Relaxed structures from a DFT study of an O vacancy in amorphous Ga-Zn oxide (Ga:Zn = 1:5)

They can include metastable forms and reference structures, such as a clean host or a free molecule. Learned potentials proposed many of the starting structures, and made any amorphous part.

A periodic cell (Ga12O77Zn60, charge +2), relaxed in r2SCAN:
149
Lattice="12.3414 0 0 0 12.3414 0 0 0 12.3414" pbc="T T T"
Zn 3.51 0.677 0.196
Ga 0.304 11.674 0.205
Zn 3.346 3.405 0.348
Zn 3.079 10.066 0.38
O 0.759 3.785 0.529
Zn 6.285 10.953 0.698
Zn 12.033 8.26 0.792
Zn 9.301 3.537 0.946
O 5.188 4.024 0.897
O 4.389 11.453 0.895
Ga 1.446 5.42 1.052
Zn 8.69 8.179 1.068
O 0.122 10.137 1.229
O 9.623 11.978 1.161
O 7.968 2.193 1.277
O 6.888 9.11 1.329
O 0.066 0.709 1.369
O 0.053 6.513 1.431
O 2.719 8.473 1.36
Ga 6.203 7.408 1.569
O 3.021 1.995 1.688
Zn 12.231 2.694 1.802
O 7.791 6.494 1.767
O 10.272 8.598 2.046
Zn 10.566 10.523 1.992
Ga 8.364 0.589 2.153
Zn 6.493 3.151 2.222
O 6.991 11.772 2.315
O 10.639 3.721 2.378
Zn 4.489 5.218 2.355
O 2.546 5.129 2.515
Zn 1.703 0.921 2.597
Zn 11.361 5.554 2.726
O 4.941 7.075 2.853
Zn 4.349 11.744 2.872
Zn 0.982 10.256 2.996
Zn 3.539 8.639 3.095
Zn 11.284 0.546 3.249
Zn 6.917 10.002 3.175
O 2.337 11.659 3.376
Zn 8.141 5.661 3.457
O 0.286 1.889 3.582
Zn 3.71 2.565 3.574
O 7.906 3.729 3.643
O 5.159 3.875 3.568
O 4.949 9.974 3.574
O 11.527 11.052 3.645
O 4.831 1.031 3.708
O 9.345 0.914 3.772
O 9.974 6.265 3.942
Ga 9.932 8.15 3.865
Zn 9.633 2.964 3.962
O 8.295 8.976 4.092
Ga 2.191 5.245 4.346
O 1.974 9.122 4.254
O 0.398 5.817 4.444
Zn 5.238 6.852 4.801
Zn 0.662 7.795 4.922
O 2.421 3.482 4.966
Zn 6.46 3.838 5.009
O 6.904 5.902 5.051
O 11.222 8.573 5.081
Zn 0.422 2.833 5.189
O 3.393 6.326 5.203
Zn 2.342 11.048 5.254
Zn 8.608 0.005 5.388
Zn 5.55 0.641 5.374
O 10.805 3.286 5.482
Zn 10.975 5.342 5.517
Zn 5.14 10.259 5.507
Zn 11.29 10.504 5.489
O 6.862 11.386 5.498
Zn 7.973 9.756 5.825
O 5.147 8.429 6.114
O 6.119 2.369 6.2
O 3.997 11.696 6.215
O 9.606 10.814 6.449
O 0.702 11.074 6.409
Zn 3.303 7.812 6.512
Ga 7.702 6.485 6.609
O 9.264 5.575 6.773
O 1.414 7.934 6.765
Zn 2.741 3.199 6.918
O 8.631 1.094 7.024
Zn 10.292 2.205 7.036
O 0.892 2.276 6.976
O 8.017 8.262 7.074
O 11.958 5.307 7.343
Zn 0.576 0.39 7.412
Zn 0.651 9.507 7.615
Ga 7.125 1.963 7.66
Zn 1.276 6.253 7.667
O 6.299 6.082 7.802
Zn 9.65 8.996 7.784
Zn 5.794 8.08 7.942
Zn 4.182 0.203 7.968
O 11.101 0.697 8.111
O 2.562 4.83 8.126
Zn 0.149 3.546 8.219
Ga 10.291 5.198 8.202
O 3.482 2.032 8.254
Zn 9.474 11.965 8.281
O 3.858 7.516 8.437
Zn 4.306 5.63 8.492
O 11.4 8.666 8.453
O 10.502 3.427 8.614
O 5.948 1.023 8.805
O 7.773 3.167 8.87
Zn 6.914 4.796 9.078
O 9.392 10.272 9.307
O 1.243 0.467 9.352
O 1.315 9.835 9.418
O 3.918 11.391 9.5
Zn 4.819 2.523 9.632
Zn 2.533 8.297 9.637
O 6.386 8.764 9.616
O 10.289 6.291 9.674
O 1.135 6.79 9.659
Zn 2.187 2.11 9.797
Ga 11.774 7.441 9.821
Zn 11.744 0.941 9.948
Zn 9.284 2.501 9.887
O 5.063 4.427 9.877
O 0.819 3.531 10.041
Ga 2.164 11.328 10.002
Zn 6.936 0.111 10.126
O 8.759 0.591 10.1
Zn 1.991 5.082 10.2
Zn 11.172 10 10.19
Zn 5.017 10.015 10.297
Zn 8.015 9.624 10.416
O 7.442 5.565 10.784
Zn 6.624 7.396 10.905
O 3.602 8.957 11.129
O 11.472 11.655 11.124
O 3.587 2.1 11.198
O 10.712 2.064 11.213
Ga 9.17 6.128 11.186
O 6.664 10.914 11.16
O 11.483 8.43 11.309
Zn 11.73 3.715 11.469
O 8.554 7.905 11.488
Zn 9.785 0.31 11.738
Zn 5.723 4.922 11.68
O 2.041 11.616 11.871
O 10.032 4.741 12.001
O 2.709 5.525 11.991
O 5.413 6.85 12.309
Zn 3.51 7.358 12.319

A periodic cell (Ga12O77Zn60, charge +2), relaxed in HSE06:
149
Lattice="12.3414 0 0 0 12.3414 0 0 0 12.3414" pbc="T T T"
Zn 3.497 0.669 0.197
Ga 0.304 11.666 0.206
Zn 3.354 3.383 0.359
Zn 3.082 10.065 0.369
O 0.756 3.795 0.53
Zn 6.278 10.95 0.697
Zn 12.021 8.256 0.788
O 5.182 4.026 0.893
O 4.385 11.452 0.893
Zn 9.306 3.55 0.953
Ga 1.449 5.423 1.051
Zn 8.676 8.17 1.075
O 0.124 10.134 1.23
O 9.637 11.994 1.174
O 7.973 2.197 1.274
O 6.881 9.107 1.332
O 0.067 0.704 1.361
O 0.062 6.513 1.434
O 2.733 8.481 1.363
Ga 6.199 7.41 1.577
O 3.008 1.98 1.693
Zn 12.241 2.695 1.801
O 7.779 6.498 1.78
O 10.267 8.598 2.038
Zn 10.57 10.519 1.99
Ga 8.367 0.596 2.15
Zn 6.497 3.158 2.212
O 7.007 11.773 2.298
O 10.646 3.722 2.374
Zn 4.485 5.217 2.36
O 2.543 5.122 2.513
Zn 1.686 0.908 2.602
Zn 11.367 5.558 2.73
O 4.946 7.07 2.858
Zn 4.339 11.739 2.872
Zn 0.975 10.256 3.003
Zn 3.538 8.645 3.098
Zn 11.27 0.545 3.226
Zn 6.916 10.014 3.173
O 2.33 11.655 3.381
Zn 8.141 5.671 3.472
O 0.273 1.883 3.578
Zn 3.72 2.561 3.569
O 7.909 3.738 3.632
O 5.163 3.872 3.563
O 4.95 9.976 3.579
O 11.521 11.058 3.64
O 4.826 1.023 3.707
O 9.338 0.92 3.77
O 9.979 6.272 3.941
Ga 9.938 8.153 3.856
Zn 9.634 2.965 3.954
O 8.308 8.983 4.077
Ga 2.193 5.237 4.343
O 1.973 9.122 4.258
O 0.405 5.811 4.447
Zn 5.242 6.852 4.806
Zn 0.667 7.792 4.928
O 2.416 3.479 4.962
Zn 6.466 3.831 4.999
O 6.907 5.902 5.067
O 11.228 8.578 5.063
Zn 0.417 2.829 5.183
O 3.394 6.315 5.198
Zn 2.338 11.05 5.259
Zn 8.605 0.002 5.391
Zn 5.55 0.634 5.367
O 10.8 3.289 5.481
Zn 10.972 5.341 5.521
Zn 5.144 10.257 5.51
Zn 11.295 10.503 5.48
O 6.87 11.372 5.483
Zn 7.987 9.744 5.813
O 5.148 8.429 6.118
O 6.132 2.358 6.193
O 4.002 11.693 6.219
O 9.609 10.808 6.446
O 0.699 11.077 6.414
Zn 3.308 7.795 6.51
Ga 7.705 6.485 6.618
O 9.265 5.583 6.787
O 1.42 7.931 6.769
Zn 2.73 3.195 6.919
O 8.629 1.091 7.024
Zn 10.282 2.215 7.042
O 0.884 2.279 6.973
O 8.024 8.258 7.069
O 11.957 5.312 7.346
Zn 0.566 0.394 7.421
Zn 0.655 9.502 7.617
Ga 7.126 1.96 7.657
Zn 1.275 6.253 7.673
O 6.31 6.076 7.808
Zn 9.649 9.017 7.783
Zn 5.789 8.063 7.948
Zn 4.185 0.201 7.973
O 11.095 0.704 8.116
O 2.563 4.828 8.123
Zn 0.149 3.553 8.219
Ga 10.297 5.201 8.204
O 3.482 2.029 8.252
Zn 9.474 11.972 8.28
O 3.857 7.499 8.434
Zn 4.31 5.617 8.485
O 11.395 8.679 8.461
O 10.505 3.435 8.615
O 5.956 1.031 8.81
O 7.783 3.172 8.846
Zn 6.912 4.787 9.093
O 9.376 10.281 9.31
O 1.242 0.462 9.355
O 1.339 9.833 9.403
O 3.914 11.392 9.5
Zn 4.811 2.517 9.635
Zn 2.539 8.295 9.63
O 6.379 8.758 9.62
O 10.297 6.29 9.673
O 1.126 6.794 9.657
Zn 2.187 2.105 9.794
Ga 11.772 7.45 9.815
Zn 11.742 0.93 9.95
Zn 9.287 2.501 9.882
O 5.067 4.421 9.879
O 0.826 3.532 10.037
Ga 2.164 11.326 9.998
Zn 6.943 0.128 10.141
O 8.761 0.601 10.116
Zn 1.977 5.09 10.205
Zn 11.138 9.997 10.206
Zn 5.016 10.018 10.295
Zn 7.998 9.626 10.411
O 7.447 5.567 10.786
Zn 6.636 7.397 10.917
O 3.605 8.953 11.124
O 11.471 11.652 11.131
O 3.584 2.094 11.199
O 10.721 2.069 11.21
Ga 9.172 6.13 11.178
O 6.656 10.922 11.156
O 11.483 8.428 11.303
Zn 11.733 3.717 11.465
O 8.562 7.901 11.49
Zn 5.715 4.934 11.681
Zn 9.803 0.332 11.751
O 2.033 11.609 11.864
O 10.027 4.748 11.995
O 2.698 5.546 11.99
O 5.418 6.855 12.316
Zn 3.515 7.366 12.323

A periodic cell (Ga12O77Zn60, charge +2), relaxed in r2SCAN:
149
Lattice="12.3414 0 0 0 12.3414 0 0 0 12.3414" pbc="T T T"
Ga 0.285 11.725 0.143
O 5.247 6.877 0.197
Zn 2.103 2.331 0.341
Zn 3.191 10.226 0.291
O 0.794 3.821 0.624
Zn 6.39 10.917 0.605
O 5.605 3.793 0.655
O 4.506 11.624 0.676
O 8.249 2.164 0.794
Zn 9.434 3.636 0.782
Zn 11.88 8.364 0.767
O 0.519 1.023 0.952
Ga 1.52 5.503 1.052
Zn 8.551 8.113 1.183
O 9.849 12.2 1.171
O 0.074 6.607 1.33
O 2.661 8.699 1.355
O 0.048 10.332 1.391
O 6.873 9.19 1.508
Zn 12.052 2.611 1.814
Ga 5.998 7.563 1.781
O 7.474 6.405 1.938
Ga 8.447 0.76 2.028
O 2.923 1.956 2.034
O 10.206 8.677 2.014
Zn 6.487 4.554 2.113
Zn 10.522 10.643 2.109
O 7.092 11.902 2.099
Zn 4.247 0.36 2.259
O 10.653 3.816 2.331
O 2.58 5.752 2.55
Zn 1.613 10.005 2.536
Zn 11.381 5.669 2.632
Zn 1.553 0.739 2.731
Zn 3.142 7.753 3.053
O 2.612 11.597 3.226
Zn 3.798 3.035 3.333
O 5.03 7.644 3.283
Zn 7.289 10.38 3.265
O 5.149 1.502 3.491
O 7.84 3.944 3.513
O 0.105 1.676 3.593
O 5.161 4.35 3.612
Zn 10.895 0.663 3.712
O 9.053 1.287 3.692
Zn 8.153 5.885 3.731
Zn 9.56 3.184 3.901
O 10.024 6.353 3.898
Ga 9.962 8.251 3.866
O 10.362 11.241 3.964
O 8.261 8.911 4.074
O 2.065 9.036 4.158
Ga 2.15 5.332 4.322
Zn 6.398 2.985 4.417
O 0.361 5.875 4.4
Zn 5.111 6.056 4.486
O 2.366 3.561 4.868
Zn 0.69 7.842 4.91
Zn 5.338 0.449 5.045
O 11.312 8.672 4.981
O 6.797 11.322 5.007
Zn 0.461 2.831 5.109
O 6.923 6.436 5.123
Zn 2.501 10.909 5.12
O 3.361 6.379 5.244
O 10.86 3.314 5.369
Zn 6.944 8.482 5.374
Zn 8.651 11.9 5.358
Zn 11.03 5.361 5.461
Zn 11.276 10.531 5.547
O 5.956 2.103 6.034
O 0.751 11.098 6.196
O 3.998 11.753 6.165
Zn 3.517 7.981 6.393
O 5.326 8.914 6.392
Zn 5.756 10.784 6.622
O 9.678 10.754 6.638
O 8.689 1.032 6.745
O 9.304 5.488 6.698
O 1.549 7.988 6.679
Ga 7.679 6.255 6.796
Zn 10.221 2.217 6.886
O 0.982 2.282 6.918
Zn 2.802 3.208 6.865
O 7.898 8.07 7.199
Zn 0.555 0.362 7.275
O 12.013 5.321 7.283
Ga 7.055 1.604 7.379
Zn 1.358 6.295 7.539
Zn 0.612 9.521 7.457
Zn 9.484 9.076 7.669
O 6.269 5.8 7.88
Zn 4.221 0.268 7.969
O 11.111 0.763 7.997
O 2.57 4.821 8.034
O 6.253 12.297 8.005
Zn 0.089 3.523 8.119
Zn 5.925 7.961 8.088
Ga 10.355 5.264 8.153
Zn 9.487 11.941 8.234
O 3.667 2.109 8.28
O 3.949 7.487 8.299
Zn 4.323 5.587 8.37
O 11.36 8.793 8.366
O 10.398 3.457 8.489
O 7.434 2.788 8.759
O 1.561 9.827 9.086
O 1.218 0.428 9.201
Zn 6.782 4.5 9.268
O 9.218 10.184 9.337
O 1.184 6.859 9.534
Zn 2.646 8.29 9.463
Zn 2.092 2.121 9.552
O 10.41 6.376 9.598
Zn 9.19 2.425 9.651
Ga 11.857 7.6 9.707
O 3.968 11.584 9.704
Zn 11.711 0.944 9.848
Zn 6.946 0.044 9.922
Zn 4.706 2.677 9.882
O 6.312 8.438 9.883
Ga 2.118 11.302 9.909
O 8.817 0.529 9.969
O 0.796 3.601 9.955
O 4.849 4.592 10.033
Zn 1.987 5.141 10.089
Zn 10.911 10.055 10.21
Zn 5.087 9.938 10.309
Zn 7.948 9.379 10.462
O 7.663 5.405 10.686
O 5.835 1.39 10.85
O 10.699 2.157 11.059
Ga 9.292 6.14 11.084
Zn 6.6 6.98 11.123
O 3.56 9.033 11.053
O 6.692 10.821 11.07
O 11.434 11.704 11.077
O 3.168 2.033 11.165
O 11.573 8.555 11.238
Zn 4.203 0.38 11.427
Zn 11.769 3.763 11.391
O 8.546 7.78 11.628
Zn 9.763 0.447 11.69
O 1.945 11.439 11.743
O 2.682 5.716 11.901
O 10.269 4.919 12.025
Zn 4.591 4.974 11.959
Zn 6.568 2.386 12.256
Zn 3.398 7.548 12.264

A periodic cell (Ga12O77Zn60, charge +2), relaxed in HSE06:
149
Lattice="12.3414 0 0 0 12.3414 0 0 0 12.3414" pbc="T T T"
Ga 0.285 11.719 0.146
O 5.255 6.885 0.189
Zn 2.101 2.324 0.343
Zn 3.192 10.227 0.274
O 0.797 3.822 0.619
Zn 6.38 10.919 0.612
O 5.607 3.806 0.651
O 4.501 11.629 0.678
O 8.258 2.161 0.779
Zn 9.44 3.639 0.786
Zn 11.87 8.358 0.767
O 0.515 1.017 0.951
Ga 1.518 5.503 1.048
Zn 8.545 8.112 1.184
O 9.854 12.197 1.17
O 0.074 6.602 1.328
O 2.675 8.71 1.358
O 0.05 10.332 1.395
O 6.867 9.188 1.505
Zn 12.073 2.623 1.823
Ga 5.998 7.566 1.775
O 7.467 6.41 1.938
Ga 8.454 0.76 2.014
O 2.916 1.955 2.036
O 10.199 8.679 2.014
Zn 6.47 4.561 2.121
Zn 10.529 10.645 2.116
O 7.11 11.9 2.092
Zn 4.221 0.357 2.267
O 10.66 3.823 2.323
O 2.563 5.751 2.549
Zn 1.62 9.999 2.539
Zn 11.386 5.676 2.643
Zn 1.542 0.743 2.724
Zn 3.141 7.757 3.056
O 2.594 11.601 3.23
O 5.027 7.634 3.268
Zn 7.282 10.379 3.263
Zn 3.79 3.021 3.352
O 5.137 1.495 3.497
O 7.834 3.954 3.51
O 0.098 1.676 3.592
O 5.152 4.346 3.616
Zn 10.878 0.673 3.701
O 9.057 1.309 3.662
Zn 8.149 5.89 3.726
Zn 9.559 3.194 3.885
O 10.021 6.361 3.899
Ga 9.96 8.253 3.863
O 10.356 11.251 3.968
O 8.262 8.913 4.073
O 2.065 9.034 4.161
Ga 2.147 5.333 4.318
Zn 6.393 2.988 4.412
O 0.361 5.874 4.405
Zn 5.111 6.057 4.476
O 2.358 3.567 4.865
Zn 0.69 7.846 4.918
O 11.312 8.676 4.967
O 6.795 11.316 5.008
Zn 5.351 0.46 5.055
Zn 0.455 2.83 5.107
O 6.924 6.434 5.126
Zn 2.488 10.921 5.121
O 3.358 6.378 5.232
O 10.854 3.317 5.365
Zn 6.965 8.472 5.391
Zn 8.644 11.876 5.384
Zn 11.026 5.36 5.466
Zn 11.272 10.53 5.538
O 5.974 2.106 6.035
O 0.743 11.099 6.205
O 3.999 11.756 6.166
Zn 3.523 7.961 6.4
O 5.336 8.905 6.401
O 9.683 10.747 6.648
Zn 5.735 10.778 6.606
O 8.688 1.03 6.742
O 9.3 5.48 6.709
O 1.553 7.983 6.682
Ga 7.682 6.248 6.792
Zn 10.212 2.222 6.885
O 0.975 2.285 6.916
Zn 2.79 3.209 6.869
O 7.913 8.055 7.2
Zn 0.549 0.366 7.284
O 12.008 5.325 7.287
Ga 7.061 1.602 7.383
Zn 1.355 6.294 7.548
Zn 0.625 9.515 7.465
Zn 9.49 9.078 7.682
O 6.273 5.795 7.87
Zn 4.232 0.272 7.971
O 11.107 0.767 7.999
O 2.572 4.821 8.033
O 6.255 12.303 8.006
Zn 0.086 3.53 8.118
Zn 5.931 7.941 8.086
Ga 10.356 5.261 8.153
Zn 9.491 11.939 8.238
O 3.664 2.107 8.28
O 3.95 7.478 8.303
Zn 4.326 5.582 8.375
O 11.37 8.79 8.376
O 10.4 3.459 8.486
O 7.439 2.787 8.756
O 1.579 9.833 9.082
O 1.217 0.424 9.204
Zn 6.785 4.5 9.263
O 9.228 10.181 9.347
O 1.18 6.859 9.538
Zn 2.646 8.29 9.463
Zn 2.094 2.113 9.552
Zn 9.195 2.417 9.645
O 10.412 6.372 9.594
Ga 11.855 7.594 9.708
O 3.965 11.585 9.707
Zn 11.708 0.929 9.848
Zn 6.944 0.055 9.931
Zn 4.695 2.672 9.888
O 0.8 3.598 9.949
O 6.318 8.449 9.872
Ga 2.121 11.305 9.911
O 8.818 0.526 9.97
O 4.856 4.584 10.03
Zn 1.977 5.143 10.093
Zn 10.921 10.045 10.218
Zn 5.091 9.937 10.309
Zn 7.943 9.391 10.462
O 7.667 5.421 10.667
O 5.836 1.4 10.859
O 10.706 2.152 11.053
Ga 9.291 6.142 11.075
Zn 6.614 6.997 11.118
O 3.568 9.025 11.051
O 6.687 10.826 11.076
O 11.438 11.697 11.083
O 3.162 2.025 11.165
O 11.577 8.543 11.237
Zn 4.211 0.38 11.423
Zn 11.767 3.76 11.382
O 8.554 7.78 11.628
Zn 9.776 0.453 11.69
O 1.935 11.43 11.739
Zn 4.6 4.987 11.95
O 2.68 5.723 11.905
O 10.259 4.912 12.004
Zn 6.568 2.397 12.267
Zn 3.405 7.552 12.275

A periodic cell (Ga12O77Zn60, charge +2), relaxed in r2SCAN:
149
Lattice="12.3414 0 0 0 12.3414 0 0 0 12.3414" pbc="T T T"
Zn 3.434 7.565 0.108
Zn 6.187 2.661 0.23
Ga 0.163 11.567 0.209
Zn 3.071 10.211 0.329
Zn 2.902 2.988 0.474
O 0.777 3.841 0.547
Zn 6.765 10.735 0.567
O 4.754 3.859 0.657
Zn 11.786 8.352 0.842
O 7.891 2.429 0.996
Zn 9.074 3.965 0.988
Ga 1.428 5.519 1.041
Zn 8.656 8.079 0.996
O 3.913 11.891 0.968
O 9.477 12.225 1.2
O 0.405 0.62 1.352
O 0.035 6.618 1.461
O 2.723 8.745 1.528
O 6.889 9 1.451
O 12.239 10.215 1.478
Ga 6.233 7.237 1.576
O 7.843 6.338 1.667
Zn 0.545 2.537 1.92
O 10.111 8.794 1.95
Zn 2.362 0.327 1.977
Ga 8.177 0.89 2.043
O 6.899 11.862 2.079
O 2.547 2.24 2.193
Zn 4.471 4.976 2.228
Zn 10.334 10.777 2.211
O 2.536 5.222 2.498
Zn 4.969 11.944 2.634
O 9.841 4.332 2.721
Zn 1.347 9.816 2.744
Zn 11.328 5.705 2.786
O 4.946 6.885 2.813
Zn 3.846 8.522 3.183
Zn 12.145 0.2 3.311
Zn 6.948 10.033 3.272
Zn 8.439 5.708 3.426
O 11.94 2.137 3.525
O 4.973 10.137 3.451
O 1.597 11.697 3.505
O 4.944 1.169 3.709
O 8.319 1.657 3.749
Zn 3.658 2.645 3.747
O 5.193 3.98 3.728
Ga 10.012 8.388 3.808
Zn 10.031 2.752 3.863
O 10.439 11.772 3.946
O 10.109 6.578 4.091
O 8.405 9.156 4.136
Zn 6.484 2.581 4.181
Ga 2.17 5.235 4.34
O 2.276 9.066 4.305
O 0.411 5.862 4.415
O 11.585 9.037 4.48
Zn 5.286 5.814 4.666
O 7.167 5.95 4.827
Zn 0.724 7.836 4.82
O 2.3 3.463 5.002
Zn 8.678 0.027 5.066
Zn 0.358 2.811 5.176
Zn 2.266 10.99 5.222
O 6.901 11.336 5.181
O 3.484 6.129 5.255
Zn 5.074 10.22 5.432
Zn 5.393 0.426 5.468
Zn 10.963 5.398 5.549
Zn 11.182 10.69 5.461
O 10.777 3.385 5.56
Zn 7.898 9.784 5.911
O 6.05 2.163 6.035
O 5.165 8.493 6.09
O 3.898 11.64 6.209
Zn 3.37 7.815 6.32
O 0.596 11.096 6.328
Ga 7.684 6.478 6.488
O 1.431 7.881 6.632
O 9.592 10.648 6.58
O 8.674 1.031 6.775
O 9.319 5.739 6.782
O 0.865 2.246 6.98
Zn 10.179 2.241 7.014
Zn 2.708 3.132 6.974
O 7.939 8.242 7.102
O 11.97 5.312 7.346
Zn 0.453 0.36 7.382
Ga 7.067 1.694 7.462
Zn 0.633 9.469 7.465
O 6.268 5.949 7.625
Zn 1.31 6.249 7.593
Zn 9.623 8.973 7.786
Zn 5.801 8.032 7.856
Zn 4.261 0.136 8.034
O 11.007 0.729 8.089
O 2.522 4.78 8.087
Zn 0.014 3.523 8.18
Ga 10.301 5.29 8.207
Zn 4.303 5.574 8.204
Zn 9.373 11.941 8.191
O 6.187 0.272 8.265
O 3.566 1.988 8.322
O 3.867 7.442 8.292
O 11.417 8.767 8.444
O 10.332 3.498 8.585
O 7.467 2.899 8.799
Zn 6.835 4.661 8.989
O 1.73 9.821 8.981
O 1.116 0.412 9.3
O 9.244 10.229 9.295
Zn 2.681 8.252 9.545
Zn 2.002 2.107 9.646
O 1.187 6.863 9.574
O 6.232 8.596 9.642
O 10.429 6.372 9.671
Zn 9.138 2.468 9.77
Zn 4.713 2.594 9.82
O 4.918 4.529 9.8
Ga 11.868 7.567 9.791
Zn 11.612 0.897 9.933
Ga 2.062 11.29 9.924
O 3.915 11.633 9.869
O 8.748 0.551 10.016
O 0.71 3.594 10.003
Zn 6.862 0.238 10.094
Zn 1.897 5.12 10.114
Zn 7.852 9.489 10.276
Zn 4.994 9.983 10.289
Zn 10.837 10.018 10.311
O 7.592 5.488 10.544
Zn 6.596 7.125 10.827
O 5.762 1.506 11.121
O 10.637 2.114 11.128
Ga 9.219 6.14 11.07
O 6.618 10.857 11.09
O 3.136 2.1 11.186
O 3.57 9.002 11.156
O 11.277 11.667 11.195
O 11.583 8.55 11.296
O 8.511 7.87 11.434
Zn 11.668 3.704 11.496
Zn 4.13 0.442 11.568
Zn 4.625 5.147 11.563
Zn 9.657 0.455 11.738
O 1.754 11.265 11.726
O 2.622 5.799 11.921
O 10.124 4.893 12.057
O 5.329 6.845 12.309

A periodic cell (Ga12O77Zn60, charge +2), relaxed in HSE06:
149
Lattice="12.3414 0 0 0 12.3414 0 0 0 12.3414" pbc="T T T"
Zn 3.438 7.571 0.108
Zn 6.188 2.661 0.23
Ga 0.164 11.559 0.209
Zn 3.071 10.21 0.318
Zn 2.905 3.005 0.471
O 0.772 3.848 0.55
Zn 6.774 10.726 0.572
O 4.757 3.865 0.653
Zn 11.785 8.351 0.837
O 7.887 2.437 1.004
Zn 9.068 3.983 1
Ga 1.425 5.519 1.041
Zn 8.653 8.071 1.004
O 3.909 11.889 0.969
O 9.46 12.218 1.194
O 0.402 0.614 1.343
O 0.037 6.617 1.46
O 2.726 8.753 1.526
O 6.892 8.996 1.453
O 12.239 10.214 1.476
Ga 6.232 7.24 1.574
O 7.834 6.34 1.675
Zn 0.557 2.527 1.914
O 10.114 8.79 1.948
Zn 2.356 0.329 1.966
Ga 8.176 0.893 2.038
O 6.9 11.869 2.071
O 2.551 2.236 2.181
Zn 4.465 4.976 2.228
Zn 10.331 10.776 2.207
O 2.528 5.213 2.495
Zn 4.977 11.941 2.629
O 9.841 4.343 2.726
Zn 1.351 9.826 2.746
Zn 11.336 5.715 2.799
O 4.945 6.884 2.801
Zn 3.843 8.53 3.18
Zn 12.148 0.209 3.303
Zn 6.948 10.038 3.275
Zn 8.441 5.723 3.434
O 11.947 2.143 3.521
O 4.977 10.137 3.453
O 1.599 11.702 3.499
O 4.939 1.165 3.709
O 8.324 1.655 3.739
Zn 3.653 2.641 3.742
O 5.187 3.978 3.723
Ga 10.02 8.389 3.803
Zn 10.038 2.758 3.856
O 10.45 11.769 3.938
O 10.112 6.585 4.096
O 8.416 9.158 4.121
Zn 6.471 2.575 4.187
Ga 2.171 5.232 4.336
O 2.275 9.071 4.306
O 0.417 5.86 4.417
O 11.585 9.03 4.485
Zn 5.288 5.808 4.658
O 7.168 5.945 4.837
Zn 0.731 7.838 4.83
O 2.299 3.465 4.999
Zn 8.663 0.033 5.064
Zn 0.358 2.819 5.176
O 3.482 6.127 5.242
Zn 2.254 10.996 5.222
O 6.901 11.324 5.177
Zn 5.071 10.22 5.434
Zn 5.393 0.42 5.462
Zn 11.18 10.69 5.453
O 10.778 3.381 5.558
Zn 10.953 5.394 5.557
Zn 7.914 9.769 5.899
O 6.054 2.15 6.037
O 5.164 8.501 6.101
O 3.899 11.642 6.206
Zn 3.378 7.799 6.328
O 0.589 11.1 6.334
Ga 7.685 6.47 6.494
O 1.436 7.882 6.639
O 9.592 10.643 6.578
O 8.671 1.032 6.772
O 9.312 5.725 6.793
O 0.86 2.249 6.98
Zn 10.17 2.244 7.015
Zn 2.697 3.133 6.978
O 7.95 8.23 7.095
O 11.966 5.316 7.349
Zn 0.448 0.364 7.392
Ga 7.068 1.691 7.463
Zn 0.639 9.467 7.473
O 6.271 5.943 7.625
Zn 1.305 6.25 7.6
Zn 9.625 8.985 7.788
Zn 5.805 8.017 7.857
Zn 4.264 0.138 8.037
O 11.002 0.731 8.09
O 2.521 4.781 8.087
Zn 0.013 3.529 8.181
Ga 10.303 5.286 8.207
Zn 4.303 5.573 8.221
Zn 9.373 11.941 8.187
O 6.189 0.275 8.266
O 3.561 1.987 8.325
O 3.868 7.436 8.3
O 11.42 8.766 8.451
O 10.336 3.498 8.583
O 7.474 2.9 8.785
Zn 6.833 4.656 8.995
O 1.737 9.828 8.981
O 1.115 0.407 9.307
O 9.248 10.229 9.3
Zn 2.675 8.255 9.541
O 1.18 6.864 9.578
O 6.238 8.602 9.638
Zn 2.001 2.099 9.652
O 10.431 6.365 9.668
Zn 9.142 2.46 9.764
Zn 4.698 2.597 9.829
O 4.918 4.528 9.811
Ga 11.863 7.564 9.789
Zn 11.607 0.883 9.932
Ga 2.064 11.29 9.927
O 3.911 11.632 9.872
O 8.745 0.552 10.021
O 0.712 3.591 10.001
Zn 6.859 0.245 10.097
Zn 1.886 5.122 10.113
Zn 7.85 9.498 10.274
Zn 4.999 9.983 10.289
Zn 10.845 10.013 10.308
O 7.596 5.501 10.533
Zn 6.61 7.139 10.831
O 5.756 1.509 11.125
O 10.643 2.109 11.125
Ga 9.219 6.141 11.062
O 6.618 10.859 11.096
O 3.132 2.099 11.192
O 3.575 9.001 11.153
O 11.28 11.659 11.199
O 11.582 8.541 11.292
O 8.52 7.868 11.438
Zn 11.664 3.701 11.494
Zn 4.127 0.443 11.567
Zn 4.627 5.159 11.57
Zn 9.669 0.459 11.738
O 1.749 11.262 11.725
O 2.619 5.803 11.927
O 10.11 4.89 12.046
O 5.336 6.854 12.307
